Relaxed crystal structures

MgBe2Te3 (Cc), relaxed in HSEsol:
{"group": "Cc", "cell": {"a": 7.169, "b": 12.536, "c": 7.097, "beta": 108.5}, "sites": [["Mg", "4a", 0, 0.0862, 0], ["Be", "4a", 0.0007, 0.4166, 0.9928], ["Be", "4a", 0.4968, 0.2425, 0.9918], ["Te", "4a", 0.3544, 0.3978, 0.0964], ["Te", "4a", 0.3592, 0.2323, 0.6255], ["Te", "4a", 0.4046, 0.08, 0.1291]]}

Mg3Be8SnTe12 (P1), relaxed in HSEsol:
{"group": "P1", "cell": {"a": 7.255, "b": 12.786, "c": 6.986, "alpha": 89.49, "beta": 109.16, "gamma": 89.63}, "sites": [["Sn", "1a", 0.0304, 0.0813, 0.0842], ["Mg", "1a", -0.0073, 0.9131, 0.5017], ["Mg", "1a", 0.5004, 0.5868, 0.0081], ["Mg", "1a", 0.5019, 0.4158, 0.5072], ["Be", "1a", 0.0052, 0.4206, 1], ["Be", "1a", 0.0013, 0.583, 0.4951], ["Be", "1a", 0.4932, 0.9109, 0.9835], ["Be", "1a", 0.5182, 0.0831, 0.5048], ["Be", "1a", 0.5013, 0.2473, 0.9895], ["Be", "1a", 0.4912, 0.7568, 0.4875], ["Be", "1a", 0.9901, 0.7339, 0.9877], ["Be", "1a", 0.9986, 0.2594, 0.5053], ["Te", "1a", 0.3544, 0.3985, 0.0964], ["Te", "1a", 0.3533, 0.6028, 0.5963], ["Te", "1a", 0.8341, 0.8752, 0.0933], ["Te", "1a", 0.8752, 0.1015, 0.6368], ["Te", "1a", 0.3616, 0.2323, 0.6201], ["Te", "1a", 0.3462, 0.7667, 0.1167], ["Te", "1a", 0.8536, 0.7301, 0.6191], ["Te", "1a", 0.8515, 0.284, 0.1328], ["Te", "1a", 0.4603, 0.0801, 0.1375], ["Te", "1a", 0.3977, 0.9208, 0.6159], ["Te", "1a", 0.9031, 0.5775, 0.1288], ["Te", "1a", 0.9053, 0.4213, 0.6335]]}

Mg4Be7SiTe12 (P1), relaxed in HSEsol:
{"group": "P1", "cell": {"a": 7.299, "b": 12.545, "c": 7.042, "alpha": 90.17, "beta": 107.86, "gamma": 85.66}, "sites": [["Si", "1a", 0.5192, 0.1899, -0.0089], ["Mg", "1a", -0.0973, 0.0978, -0.0218], ["Mg", "1a", -0.0131, 0.9145, 0.4961], ["Mg", "1a", 0.5377, 0.5681, 0.0052], ["Mg", "1a", 0.5229, 0.3944, 0.5179], ["Be", "1a", 0.0558, 0.4227, 1.0112], ["Be", "1a", 0.0164, 0.5834, 0.5019], ["Be", "1a", 0.4788, 0.9011, 0.9916], ["Be", "1a", 0.4693, 0.0703, 0.4726], ["Be", "1a", 0.4959, 0.7459, 0.4918], ["Be", "1a", 0.9986, 0.745, 0.9927], ["Be", "1a", 0.9843, 0.2636, 0.4918], ["Te", "1a", 0.4019, 0.379, 0.1038], ["Te", "1a", 0.3669, 0.5902, 0.6013], ["Te", "1a", 0.8293, 0.8992, 0.0915], ["Te", "1a", 0.8146, 0.1088, 0.5656], ["Te", "1a", 0.3309, 0.2226, 0.611], ["Te", "1a", 0.3595, 0.7505, 0.1231], ["Te", "1a", 0.8592, 0.734, 0.6258], ["Te", "1a", 0.9169, 0.2918, 0.1451], ["Te", "1a", 0.3201, 0.055, 0.1129], ["Te", "1a", 0.3877, 0.91, 0.6248], ["Te", "1a", 0.9317, 0.5845, 0.1391], ["Te", "1a", 0.917, 0.4266, 0.6469]]}

Bi2Mg7Be16Te23 (P1), relaxed in HSEsol:
{"group": "P1", "cell": {"a": 14.395, "b": 12.655, "c": 7.114, "alpha": 89.97, "beta": 108.6, "gamma": 89.87}, "sites": [["Bi", "1a", -0.0021, 0.0838, 0.0081], ["Bi", "1a", 0.4301, 0.2716, 0.1267], ["Mg", "1a", 0.4974, 0.0903, 0.0056], ["Mg", "1a", 0.004, 0.9068, 0.5075], ["Mg", "1a", 0.4978, 0.9153, 0.4986], ["Mg", "1a", 0.2519, 0.5836, 0.0009], ["Mg", "1a", 0.7491, 0.5862, 0.0009], ["Mg", "1a", 0.2545, 0.4132, 0.4994], ["Mg", "1a", 0.7466, 0.4137, 0.499], ["Be", "1a", 0.0014, 0.4222, 0.9929], ["Be", "1a", 0.4985, 0.4198, 0.9919], ["Be", "1a", 0.0024, 0.5828, 0.4949], ["Be", "1a", 0.4997, 0.5842, 0.4911], ["Be", "1a", 0.253, 0.9132, 0.9906], ["Be", "1a", 0.7458, 0.9146, 0.9925], ["Be", "1a", 0.2532, 0.0845, 0.4975], ["Be", "1a", 0.746, 0.0835, 0.493], ["Be", "1a", 0.2513, 0.248, 0.9875], ["Be", "1a", 0.7437, 0.2441, 0.9913], ["Be", "1a", 0.2496, 0.7559, 0.4915], ["Be", "1a", 0.7471, 0.757, 0.4921], ["Be", "1a", 0.4959, 0.7424, 0.9913], ["Be", "1a", 1.0014, 0.7363, 0.9913], ["Be", "1a", 0.4958, 0.2597, 0.4905], ["Be", "1a", 1.0014, 0.2631, 0.4953], ["Te", "1a", 0.1751, 0.3982, 0.095], ["Te", "1a", 0.6765, 0.4001, 0.0962], ["Te", "1a", 0.1786, 0.6009, 0.596], ["Te", "1a", 0.6773, 0.603, 0.5972], ["Te", "1a", 0.4286, 0.8974, 0.0952], ["Te", "1a", 0.921, 0.8782, 0.1067], ["Te", "1a", 0.4285, 0.102, 0.5988], ["Te", "1a", 0.9253, 0.1009, 0.5741], ["Te", "1a", 0.1788, 0.2334, 0.6208], ["Te", "1a", 0.6799, 0.2322, 0.6291], ["Te", "1a", 0.1806, 0.7666, 0.1236], ["Te", "1a", 0.6774, 0.7668, 0.1257], ["Te", "1a", 0.4301, 0.7332, 0.6247], ["Te", "1a", 0.9295, 0.7298, 0.6276], ["Te", "1a", 0.9233, 0.2843, 0.1325], ["Te", "1a", 0.2141, 0.081, 0.1308], ["Te", "1a", 0.7036, 0.0791, 0.1295], ["Te", "1a", 0.2038, 0.9198, 0.6268], ["Te", "1a", 0.7019, 0.9197, 0.6295], ["Te", "1a", 0.4529, 0.5828, 0.1293], ["Te", "1a", 0.9521, 0.5802, 0.131], ["Te", "1a", 0.4549, 0.4234, 0.6316], ["Te", "1a", 0.9506, 0.4215, 0.6303]]}

Mg7Be16Sb2Te23 (P1), relaxed in HSEsol:
{"group": "P1", "cell": {"a": 14.372, "b": 12.663, "c": 7.083, "alpha": 89.9, "beta": 108.75, "gamma": 89.86}, "sites": [["Sb", "1a", 0.0005, 0.0846, 0.0196], ["Sb", "1a", 0.4306, 0.271, 0.1257], ["Mg", "1a", 0.4986, 0.0932, 0.0077], ["Mg", "1a", 0.003, 0.9076, 0.5074], ["Mg", "1a", 0.4972, 0.9155, 0.4989], ["Mg", "1a", 0.2523, 0.5847, 0.0019], ["Mg", "1a", 0.7493, 0.5856, 0.0041], ["Mg", "1a", 0.2544, 0.4145, 0.4997], ["Mg", "1a", 0.7469, 0.4135, 0.5021], ["Be", "1a", 0.0029, 0.4219, 0.9939], ["Be", "1a", 0.4974, 0.416, 0.9942], ["Be", "1a", 0.0024, 0.5829, 0.4943], ["Be", "1a", 0.4996, 0.5836, 0.4921], ["Be", "1a", 0.2528, 0.9141, 0.9882], ["Be", "1a", 0.7465, 0.9143, 0.9947], ["Be", "1a", 0.2526, 0.0849, 0.4946], ["Be", "1a", 0.7472, 0.0834, 0.5], ["Be", "1a", 0.2556, 0.2493, 0.9885], ["Be", "1a", 0.7445, 0.244, 0.9933], ["Be", "1a", 0.2495, 0.7566, 0.4902], ["Be", "1a", 0.7469, 0.7569, 0.4935], ["Be", "1a", 0.4959, 0.7423, 0.9919], ["Be", "1a", 0.0013, 0.7359, 0.9906], ["Be", "1a", 0.4941, 0.26, 0.4825], ["Be", "1a", 0.0024, 0.2631, 0.4984], ["Te", "1a", 0.177, 0.3985, 0.0942], ["Te", "1a", 0.6764, 0.3992, 0.098], ["Te", "1a", 0.1786, 0.6019, 0.5956], ["Te", "1a", 0.6774, 0.6029, 0.599], ["Te", "1a", 0.4288, 0.899, 0.0936], ["Te", "1a", 0.9214, 0.8782, 0.1039], ["Te", "1a", 0.4282, 0.1028, 0.5973], ["Te", "1a", 0.9284, 0.1015, 0.5943], ["Te", "1a", 0.18, 0.2339, 0.6203], ["Te", "1a", 0.6792, 0.2321, 0.6298], ["Te", "1a", 0.1806, 0.7675, 0.1219], ["Te", "1a", 0.6775, 0.7668, 0.1267], ["Te", "1a", 0.43, 0.7331, 0.6242], ["Te", "1a", 0.9292, 0.7298, 0.6261], ["Te", "1a", 0.9244, 0.284, 0.1323], ["Te", "1a", 0.2128, 0.0824, 0.1257], ["Te", "1a", 0.7064, 0.0792, 0.1353], ["Te", "1a", 0.2031, 0.9205, 0.6237], ["Te", "1a", 0.7014, 0.9195, 0.631], ["Te", "1a", 0.4533, 0.5817, 0.1293], ["Te", "1a", 0.9527, 0.5796, 0.13], ["Te", "1a", 0.4548, 0.4223, 0.6312], ["Te", "1a", 0.951, 0.4217, 0.6303]]}

PbMg3Be8Te12 (P1), relaxed in HSEsol:
{"group": "P1", "cell": {"a": 7.269, "b": 12.784, "c": 7.027, "alpha": 89.7, "beta": 108.94, "gamma": 89.76}, "sites": [["Pb", "1a", 0.0249, 0.0827, 0.066], ["Mg", "1a", -0.0036, 0.9107, 0.5058], ["Mg", "1a", 0.5004, 0.5861, 0.006], ["Mg", "1a", 0.5014, 0.4155, 0.5036], ["Be", "1a", 0.0027, 0.4214, 0.9985], ["Be", "1a", 0.0016, 0.583, 0.4958], ["Be", "1a", 0.4963, 0.9102, 0.9854], ["Be", "1a", 0.5154, 0.0835, 0.4992], ["Be", "1a", 0.499, 0.2475, 0.9883], ["Be", "1a", 0.4923, 0.7564, 0.4883], ["Be", "1a", 0.9921, 0.7343, 0.9907], ["Be", "1a", 0.9974, 0.261, 0.4999], ["Te", "1a", 0.351, 0.3985, 0.0949], ["Te", "1a", 0.3536, 0.6024, 0.5962], ["Te", "1a", 0.8363, 0.874, 0.1006], ["Te", "1a", 0.8696, 0.1022, 0.6167], ["Te", "1a", 0.361, 0.2327, 0.6192], ["Te", "1a", 0.3483, 0.7661, 0.1186], ["Te", "1a", 0.855, 0.7296, 0.6234], ["Te", "1a", 0.8469, 0.2872, 0.1328], ["Te", "1a", 0.4599, 0.0796, 0.1356], ["Te", "1a", 0.4011, 0.9206, 0.6187], ["Te", "1a", 0.9032, 0.5782, 0.1305], ["Te", "1a", 0.9044, 0.4216, 0.6337]]}

Mg3Be8SnTe12 (P1), relaxed in HSEsol:
{"group": "P1", "cell": {"a": 8.242, "b": 7.306, "c": 10.911, "alpha": 103.32, "beta": 98.32, "gamma": 73.41}, "sites": [["Sn", "1a", 0.1046, 0.837, 0.0072], ["Mg", "1a", 0.5428, 0.3721, 0.5431], ["Mg", "1a", 0.197, 0.8796, 0.706], ["Mg", "1a", 0.7198, 0.3668, 0.2017], ["Be", "1a", 0.2121, 0.3785, 0.2206], ["Be", "1a", 0.6942, 0.8818, 0.7024], ["Be", "1a", 0.0385, 0.3785, 0.548], ["Be", "1a", 0.5541, 0.8788, 0.0455], ["Be", "1a", 0.3768, 0.8862, 0.3773], ["Be", "1a", 0.8464, 0.3976, 0.8708], ["Be", "1a", 0.3633, 0.3572, 0.8826], ["Be", "1a", 0.8845, 0.863, 0.3737], ["Te", "1a", 0.8948, 0.0532, 0.8094], ["Te", "1a", 0.4316, 0.5333, 0.329], ["Te", "1a", 0.8123, 0.9587, 0.1634], ["Te", "1a", 0.271, 0.4776, 0.6857], ["Te", "1a", 0.117, 0.4243, 0.0042], ["Te", "1a", 0.6296, 0.9688, 0.4949], ["Te", "1a", 0.5941, 0.5226, 0.9872], ["Te", "1a", 0.1122, 0.0187, 0.483], ["Te", "1a", 0.3373, 0.0298, 0.1954], ["Te", "1a", 0.7998, 0.5276, 0.6784], ["Te", "1a", 0.4687, 0.0026, 0.8461], ["Te", "1a", 0.9775, 0.5076, 0.3519]]}

Mg7Be15Ga2Te24 (P1), relaxed in HSEsol:
{"group": "P1", "cell": {"a": 14.406, "b": 12.607, "c": 7.093, "alpha": 89.87, "beta": 108.52, "gamma": 89.89}, "sites": [["Ga", "1a", 0.0367, 0.0854, 0.2441], ["Ga", "1a", 0.751, 0.758, 0.4962], ["Mg", "1a", 0.5027, 0.087, 0.0066], ["Mg", "1a", -0.0028, 0.932, 0.4985], ["Mg", "1a", 0.4933, 0.9158, 0.4968], ["Mg", "1a", 0.2476, 0.5859, 0.0029], ["Mg", "1a", 0.7558, 0.5805, 0.0103], ["Mg", "1a", 0.2483, 0.412, 0.4997], ["Mg", "1a", 0.755, 0.4067, 0.4992], ["Be", "1a", 0.0013, 0.4148, 0.9961], ["Be", "1a", 0.4996, 0.4166, 0.9952], ["Be", "1a", 0.0036, 0.5814, 0.4931], ["Be", "1a", 0.4956, 0.5822, 0.4923], ["Be", "1a", 0.2498, 0.9178, 0.9895], ["Be", "1a", 0.7522, 0.9186, 0.9964], ["Be", "1a", 0.2521, 0.0836, 0.4886], ["Be", "1a", 0.7596, 0.0904, 0.4989], ["Be", "1a", 0.2492, 0.2421, 0.9891], ["Be", "1a", 0.7494, 0.2424, 0.9917], ["Be", "1a", 0.2467, 0.7587, 0.4909], ["Be", "1a", 0.493, 0.741, 0.9906], ["Be", "1a", 0.999, 0.7427, 1.0009], ["Be", "1a", 0.4983, 0.2583, 0.4923], ["Be", "1a", 0.9923, 0.255, 0.497], ["Te", "1a", 0.1776, 0.3965, 0.0958], ["Te", "1a", 0.6757, 0.3969, 0.0966], ["Te", "1a", 0.1791, 0.6021, 0.5977], ["Te", "1a", 0.6744, 0.5908, 0.6039], ["Te", "1a", 0.427, 0.8979, 0.094], ["Te", "1a", 0.923, 0.8932, 0.0908], ["Te", "1a", 0.4286, 0.1043, 0.6024], ["Te", "1a", 0.9312, 0.1082, 0.6435], ["Te", "1a", 0.1785, 0.232, 0.6231], ["Te", "1a", 0.6784, 0.2328, 0.6262], ["Te", "1a", 0.1796, 0.7691, 0.1252], ["Te", "1a", 0.675, 0.7651, 0.1054], ["Te", "1a", 0.4286, 0.7322, 0.6249], ["Te", "1a", 0.9423, 0.7362, 0.6306], ["Te", "1a", 0.4302, 0.2682, 0.1266], ["Te", "1a", 0.9265, 0.2714, 0.1244], ["Te", "1a", 0.2057, 0.0807, 0.1223], ["Te", "1a", 0.705, 0.0806, 0.1343], ["Te", "1a", 0.2019, 0.9202, 0.6262], ["Te", "1a", 0.6966, 0.931, 0.6318], ["Te", "1a", 0.4502, 0.5793, 0.1298], ["Te", "1a", 0.9556, 0.5787, 0.1314], ["Te", "1a", 0.4507, 0.4197, 0.6304], ["Te", "1a", 0.9543, 0.4224, 0.6334]]}

Mg7Be15In2Te24 (P1), no spin, relaxed in HSEsol:
{"group": "P1", "cell": {"a": 14.512, "b": 12.706, "c": 7.08, "alpha": 89.66, "beta": 108.56, "gamma": 89.89}, "sites": [["In", "1a", 0.0245, 0.0825, 0.1778], ["In", "1a", 0.753, 0.7581, 0.4959], ["Mg", "1a", 0.5046, 0.0868, 0.0128], ["Mg", "1a", 0.0002, 0.9364, 0.489], ["Mg", "1a", 0.4897, 0.9162, 0.4953], ["Mg", "1a", 0.2458, 0.585, 0.004], ["Mg", "1a", 0.7578, 0.5796, 0.0115], ["Mg", "1a", 0.2481, 0.4093, 0.4983], ["Mg", "1a", 0.7567, 0.4059, 0.5004], ["Be", "1a", 0.0019, 0.4161, 0.9993], ["Be", "1a", 0.4985, 0.4178, 0.9961], ["Be", "1a", 0.0078, 0.5803, 0.4959], ["Be", "1a", 0.4933, 0.5796, 0.4915], ["Be", "1a", 0.2528, 0.9166, 0.9855], ["Be", "1a", 0.7454, 0.9184, 0.9926], ["Be", "1a", 0.2544, 0.083, 0.4878], ["Be", "1a", 0.7599, 0.0933, 0.5075], ["Be", "1a", 0.252, 0.2426, 0.9842], ["Be", "1a", 0.7461, 0.246, 0.9943], ["Be", "1a", 0.2472, 0.7575, 0.4886], ["Be", "1a", 0.4896, 0.7384, 0.9858], ["Be", "1a", 1.0008, 0.739, 0.9998], ["Be", "1a", 0.4983, 0.2586, 0.4935], ["Be", "1a", 0.9932, 0.2549, 0.504], ["Te", "1a", 0.1776, 0.3941, 0.0933], ["Te", "1a", 0.6731, 0.3993, 0.0982], ["Te", "1a", 0.1821, 0.5997, 0.5968], ["Te", "1a", 0.6711, 0.5824, 0.6063], ["Te", "1a", 0.4281, 0.8961, 0.0912], ["Te", "1a", 0.9119, 0.8749, 0.0931], ["Te", "1a", 0.43, 0.1049, 0.6067], ["Te", "1a", 0.933, 0.1062, 0.6527], ["Te", "1a", 0.1775, 0.2295, 0.6179], ["Te", "1a", 0.6784, 0.2354, 0.6291], ["Te", "1a", 0.1799, 0.77, 0.1236], ["Te", "1a", 0.6673, 0.7625, 0.0836], ["Te", "1a", 0.4272, 0.7309, 0.6202], ["Te", "1a", 0.9536, 0.7372, 0.6348], ["Te", "1a", 0.4316, 0.2689, 0.1264], ["Te", "1a", 0.9198, 0.2834, 0.1323], ["Te", "1a", 0.2178, 0.0801, 0.1225], ["Te", "1a", 0.707, 0.0819, 0.1411], ["Te", "1a", 0.2033, 0.9197, 0.6216], ["Te", "1a", 0.6913, 0.9392, 0.6324], ["Te", "1a", 0.4473, 0.5785, 0.1284], ["Te", "1a", 0.9578, 0.5779, 0.133], ["Te", "1a", 0.4489, 0.4181, 0.6303], ["Te", "1a", 0.9553, 0.4228, 0.6368]]}

Mg7Be15In2Te24 (P1), relaxed in r2SCAN:
{"group": "P1", "cell": {"a": 14.686, "b": 12.804, "c": 7.209, "alpha": 89.74, "beta": 108.88, "gamma": 89.98}, "sites": [["In", "1a", 0.0286, 0.0819, 0.2104], ["In", "1a", 0.5015, 0.5822, 0.4995], ["Mg", "1a", 0.5062, 0.0852, 0.013], ["Mg", "1a", 0.9937, 0.9283, 0.4981], ["Mg", "1a", 0.5045, 0.9206, 0.4996], ["Mg", "1a", 0.2387, 0.5873, 0.9981], ["Mg", "1a", 0.756, 0.5869, 0.016], ["Mg", "1a", 0.2387, 0.4119, 0.4958], ["Mg", "1a", 0.7558, 0.4047, 0.4973], ["Be", "1a", -0.001, 0.4169, 0.9959], ["Be", "1a", 0.5013, 0.4101, 1.0017], ["Be", "1a", 0.0003, 0.586, 0.4934], ["Be", "1a", 0.7542, 0.7622, 0.4913], ["Be", "1a", 0.2519, 0.9171, 0.9912], ["Be", "1a", 0.7475, 0.9131, 0.9887], ["Be", "1a", 0.2537, 0.0828, 0.4912], ["Be", "1a", 0.7594, 0.0848, 0.5027], ["Be", "1a", 0.2509, 0.2421, 0.9896], ["Be", "1a", 0.7464, 0.2438, 0.9921], ["Be", "1a", 0.2382, 0.7623, 0.4875], ["Be", "1a", 0.4988, 0.7476, 0.9992], ["Be", "1a", 0.9932, 0.7403, 0.9879], ["Be", "1a", 0.5005, 0.2484, 0.4962], ["Be", "1a", 0.99, 0.255, 0.501], ["Te", "1a", 0.1768, 0.396, 0.0954], ["Te", "1a", 0.6748, 0.401, 0.0945], ["Te", "1a", 0.1768, 0.6029, 0.5964], ["Te", "1a", 0.6999, 0.5993, 0.6094], ["Te", "1a", 0.4282, 0.8986, 0.1018], ["Te", "1a", 0.9161, 0.8807, 0.0951], ["Te", "1a", 0.4305, 0.0987, 0.6108], ["Te", "1a", 0.931, 0.1061, 0.6435], ["Te", "1a", 0.1785, 0.2307, 0.6246], ["Te", "1a", 0.6792, 0.2322, 0.626], ["Te", "1a", 0.177, 0.7703, 0.1237], ["Te", "1a", 0.6763, 0.7648, 0.1235], ["Te", "1a", 0.4223, 0.7518, 0.6345], ["Te", "1a", 0.9334, 0.7374, 0.6227], ["Te", "1a", 0.4323, 0.265, 0.1333], ["Te", "1a", 0.9203, 0.2805, 0.1276], ["Te", "1a", 0.2152, 0.0804, 0.1262], ["Te", "1a", 0.706, 0.0795, 0.1339], ["Te", "1a", 0.1984, 0.9219, 0.6278], ["Te", "1a", 0.7025, 0.9199, 0.6257], ["Te", "1a", 0.4411, 0.579, 0.0907], ["Te", "1a", 0.955, 0.5789, 0.1313], ["Te", "1a", 0.4414, 0.4001, 0.6398], ["Te", "1a", 0.9537, 0.4229, 0.6339]]}

Mg5Be11Ga2Te18 (P1), relaxed in HSEsol:
{"group": "P1", "cell": {"a": 8.313, "b": 7.288, "c": 16.031, "alpha": 86.3, "beta": 80.49, "gamma": 73.51}, "sites": [["Ga", "1a", 0.1184, 0.8383, 1.0011], ["Ga", "1a", 0.0809, 0.0743, 0.5889], ["Mg", "1a", 0.381, 0.1843, 0.3507], ["Mg", "1a", 0.6935, 0.5354, 0.7034], ["Mg", "1a", 0.2771, 0.9661, 0.8316], ["Mg", "1a", 0.659, 0.2934, 0.1309], ["Mg", "1a", 0.9684, 0.6491, 0.4685], ["Be", "1a", 0.1438, 0.3019, 0.1446], ["Be", "1a", 0.4832, 0.637, 0.4723], ["Be", "1a", 0.7822, 0.9916, 0.807], ["Be", "1a", 0.187, 0.5333, 0.7032], ["Be", "1a", 0.5428, 0.8683, 0.0375], ["Be", "1a", 0.8599, 0.1936, 0.3601], ["Be", "1a", 0.2607, 0.7606, 0.2525], ["Be", "1a", 0.5685, 0.0975, 0.5779], ["Be", "1a", 0.8914, 0.45, 0.9177], ["Be", "1a", 0.4018, 0.4025, 0.9262], ["Be", "1a", 0.7673, 0.7392, 0.2454], ["Te", "1a", 0.9453, 0.1335, 0.8731], ["Te", "1a", 0.3288, 0.4263, 0.2152], ["Te", "1a", 0.648, 0.7546, 0.5561], ["Te", "1a", 0.7728, 0.9023, 0.1072], ["Te", "1a", 0.0591, 0.2568, 0.444], ["Te", "1a", 0.3771, 0.5824, 0.7918], ["Te", "1a", 0.1175, 0.4422, 0.0043], ["Te", "1a", 0.4791, 0.7946, 0.3339], ["Te", "1a", 0.7663, 0.1481, 0.6668], ["Te", "1a", 0.6011, 0.5358, 0.9921], ["Te", "1a", 0.959, 0.8561, 0.3211], ["Te", "1a", 0.2876, 0.1871, 0.6685], ["Te", "1a", 0.272, 0.9616, 0.1305], ["Te", "1a", 0.582, 0.2898, 0.4497], ["Te", "1a", 0.909, 0.6475, 0.7877], ["Te", "1a", 0.5184, 0.0599, 0.9036], ["Te", "1a", 0.8663, 0.3903, 0.2317], ["Te", "1a", 0.2013, 0.7041, 0.564]]}

Mg7Be15In2Te24 (P1), relaxed in HSEsol:
{"group": "P1", "cell": {"a": 14.523, "b": 12.684, "c": 7.117, "alpha": 89.78, "beta": 108.89, "gamma": 89.97}, "sites": [["In", "1a", 0.0281, 0.0828, 0.2088], ["In", "1a", 0.5018, 0.5821, 0.4997], ["Mg", "1a", 0.5063, 0.0851, 0.0147], ["Mg", "1a", 0.9932, 0.9284, 0.5021], ["Mg", "1a", 0.5046, 0.9214, 0.5003], ["Mg", "1a", 0.2387, 0.5871, 0.9996], ["Mg", "1a", 0.757, 0.5869, 0.0185], ["Mg", "1a", 0.2384, 0.4123, 0.4972], ["Mg", "1a", 0.7566, 0.4039, 0.499], ["Be", "1a", 0.9994, 0.417, 0.9956], ["Be", "1a", 0.501, 0.4105, 0.0016], ["Be", "1a", 0.0006, 0.586, 0.4937], ["Be", "1a", 0.7542, 0.7623, 0.4914], ["Be", "1a", 0.2515, 0.9171, 0.9895], ["Be", "1a", 0.7473, 0.9138, 0.9899], ["Be", "1a", 0.2524, 0.0828, 0.4892], ["Be", "1a", 0.7594, 0.0847, 0.5045], ["Be", "1a", 0.251, 0.2422, 0.988], ["Be", "1a", 0.746, 0.2436, 0.9919], ["Be", "1a", 0.2388, 0.7628, 0.487], ["Be", "1a", 0.4987, 0.7471, 0.9984], ["Be", "1a", 0.9944, 0.7403, 0.9886], ["Be", "1a", 0.5, 0.2487, 0.4957], ["Be", "1a", 0.9913, 0.2546, 0.5003], ["Te", "1a", 0.1767, 0.3949, 0.0946], ["Te", "1a", 0.6744, 0.4003, 0.0939], ["Te", "1a", 0.1769, 0.6044, 0.596], ["Te", "1a", 0.7, 0.5999, 0.6093], ["Te", "1a", 0.4275, 0.8976, 0.1007], ["Te", "1a", 0.9163, 0.8802, 0.097], ["Te", "1a", 0.4294, 0.0997, 0.6104], ["Te", "1a", 0.9315, 0.1073, 0.648], ["Te", "1a", 0.1776, 0.2298, 0.623], ["Te", "1a", 0.6786, 0.2311, 0.6262], ["Te", "1a", 0.1767, 0.7714, 0.1229], ["Te", "1a", 0.6761, 0.7657, 0.1238], ["Te", "1a", 0.422, 0.7515, 0.6338], ["Te", "1a", 0.9331, 0.7363, 0.6235], ["Te", "1a", 0.4316, 0.2658, 0.1328], ["Te", "1a", 0.9196, 0.282, 0.1277], ["Te", "1a", 0.2154, 0.0804, 0.1248], ["Te", "1a", 0.7072, 0.0795, 0.136], ["Te", "1a", 0.1983, 0.9224, 0.6263], ["Te", "1a", 0.7036, 0.9203, 0.6271], ["Te", "1a", 0.4416, 0.579, 0.0904], ["Te", "1a", 0.9566, 0.579, 0.1318], ["Te", "1a", 0.4418, 0.4003, 0.6399], ["Te", "1a", 0.9552, 0.4229, 0.634]]}

Mg7Be15In2Te24 (P1), relaxed in HSEsol:
{"group": "P1", "cell": {"a": 14.4, "b": 12.714, "c": 7.197, "alpha": 89.93, "beta": 108.91, "gamma": 90.27}, "sites": [["In", "1a", -0.0026, 0.0856, 0.0151], ["In", "1a", 0.459, 0.5795, 0.4537], ["Mg", "1a", 0.5004, 0.0851, 0.0034], ["Mg", "1a", 0.9933, 0.9134, 0.5004], ["Mg", "1a", 0.5051, 0.9223, 0.493], ["Mg", "1a", 0.2491, 0.5881, 0.9997], ["Mg", "1a", 0.7463, 0.5868, -0.0103], ["Mg", "1a", 0.2464, 0.4164, 0.5012], ["Mg", "1a", 0.7481, 0.4136, 0.4991], ["Be", "1a", 1.0015, 0.4199, 0.9935], ["Be", "1a", 0.5046, 0.4036, -0.0036], ["Be", "1a", -0.0006, 0.5838, 0.4904], ["Be", "1a", 0.7472, 0.7561, 0.4886], ["Be", "1a", 0.2489, 0.9178, 0.9941], ["Be", "1a", 0.7486, 0.9146, 0.99], ["Be", "1a", 0.249, 0.0851, 0.4963], ["Be", "1a", 0.7511, 0.0837, 0.4908], ["Be", "1a", 0.2495, 0.2438, 0.9941], ["Be", "1a", 0.7483, 0.2423, 0.9921], ["Be", "1a", 0.24, 0.7674, 0.4936], ["Be", "1a", 0.4987, 0.7513, 0.9844], ["Be", "1a", 0.9972, 0.7377, 0.9902], ["Be", "1a", 0.4994, 0.243, 0.4952], ["Be", "1a", 0.9983, 0.2611, 0.4958], ["Te", "1a", 0.1792, 0.3989, 0.0988], ["Te", "1a", 0.6798, 0.3968, 0.0967], ["Te", "1a", 0.1761, 0.6061, 0.596], ["Te", "1a", 0.6734, 0.6019, 0.5869], ["Te", "1a", 0.4261, 0.8983, 0.0997], ["Te", "1a", 0.9225, 0.8831, 0.1025], ["Te", "1a", 0.4265, 0.0954, 0.6037], ["Te", "1a", 0.9268, 0.1042, 0.5901], ["Te", "1a", 0.1791, 0.2341, 0.6282], ["Te", "1a", 0.6811, 0.2298, 0.6261], ["Te", "1a", 0.1789, 0.7691, 0.1271], ["Te", "1a", 0.6784, 0.7676, 0.1215], ["Te", "1a", 0.4199, 0.7653, 0.6331], ["Te", "1a", 0.9285, 0.7301, 0.6257], ["Te", "1a", 0.4315, 0.2638, 0.1364], ["Te", "1a", 0.9269, 0.2801, 0.1331], ["Te", "1a", 0.2103, 0.0814, 0.1358], ["Te", "1a", 0.7038, 0.079, 0.1274], ["Te", "1a", 0.1944, 0.9262, 0.6309], ["Te", "1a", 0.7058, 0.9196, 0.6274], ["Te", "1a", 0.448, 0.5773, 0.0491], ["Te", "1a", 0.9506, 0.5788, 0.1273], ["Te", "1a", 0.4469, 0.3865, 0.6482], ["Te", "1a", 0.9519, 0.4217, 0.6316]]}
